Relaxed structures: In0.125Ga0.875N/Al0.375Ga0.625N on GaN(0001)

Each layer is strained to the substrate's lattice, and an alloy is one quasirandom cell.

A superlattice of the two layers (Al8Ga37In3N48), relaxed in r2SCAN:
96
Lattice="6.364 0 0 -3.182 5.5114 0 0 0 31.1259" pbc="T T T"
N 1.679 4.649 0.594
N -0.002 1.737 0.657
N 3.18 1.839 0.724
N -1.681 4.648 0.655
Ga 4.781 0.908 1.342
Ga 3.172 3.692 1.336
Ga 1.579 0.917 1.352
In 0.008 3.684 1.389
N 1.582 0.919 3.325
N 4.776 0.915 3.319
N 3.176 3.683 3.306
N -0.002 3.675 3.501
Ga -0.004 1.819 4.024
Ga 3.18 1.843 3.951
Ga -1.616 4.602 4.008
Ga 1.609 4.602 4.014
N 3.181 1.848 5.909
N -0.003 1.831 5.986
N -1.61 4.596 5.955
N 1.605 4.597 5.958
Ga 1.611 0.919 6.582
Ga 4.749 0.919 6.585
Ga -0.003 3.694 6.578
Ga 3.181 3.667 6.607
N 1.694 0.875 8.512
N 4.669 0.876 8.515
N -0.001 3.784 8.529
N 3.181 3.663 8.572
In 0 1.827 9.25
Ga 3.181 1.83 9.245
Ga -1.598 4.608 9.201
Ga 1.596 4.607 9.201
N 3.181 1.832 11.239
N -1.685 4.652 11.155
N 1.685 4.651 11.155
N 0.001 1.734 11.352
Ga 1.599 0.9 11.93
Ga 4.765 0.901 11.927
Ga 3.182 3.684 11.872
In 0 3.712 11.953
N 1.597 0.897 13.901
N 4.767 0.897 13.896
N 3.183 3.671 13.863
N 0 3.669 14.06
Ga 3.184 1.832 14.53
Ga -0.001 1.808 14.566
Ga -1.608 4.585 14.59
Ga 1.61 4.586 14.584
N 3.186 1.834 16.486
N -0.001 1.86 16.527
N -1.566 4.565 16.541
N 1.569 4.568 16.531
Ga 1.595 0.914 17.133
Ga 4.773 0.91 17.143
Al 0.005 3.667 17.125
Ga 3.18 3.664 17.154
N 0.039 3.691 19.032
N 1.599 0.918 19.072
N 4.771 0.876 19.092
N 3.149 3.685 19.103
Ga 0.002 1.839 19.687
Ga 3.186 1.831 19.721
Ga -1.581 4.587 19.691
Al 1.587 4.588 19.69
N 0.003 1.797 21.633
N -1.619 4.613 21.641
N 1.624 4.613 21.586
N 3.184 1.833 21.678
Al 1.588 0.918 22.229
Al 4.78 0.912 22.217
Ga 0.007 3.673 22.222
Al 3.178 3.679 22.205
N 1.552 0.938 24.118
N 4.815 0.935 24.108
N 3.18 3.683 24.088
N 0.003 3.636 24.159
Al -0.001 1.836 24.75
Ga 3.185 1.84 24.722
Ga -1.593 4.594 24.753
Ga 1.594 4.597 24.754
N -0.003 1.882 26.649
N 3.185 1.842 26.663
N -1.557 4.573 26.705
N 1.556 4.576 26.7
Ga 1.589 0.927 27.288
Ga 4.775 0.925 27.298
Al 0.003 3.671 27.306
Ga 3.18 3.674 27.308
N 1.596 0.929 29.227
N 4.767 0.888 29.245
N 0.036 3.694 29.217
N 3.147 3.688 29.252
Ga -1.599 4.601 29.846
Al 1.599 4.602 29.842
Ga -0.002 1.832 29.851
Ga 3.183 1.84 29.884
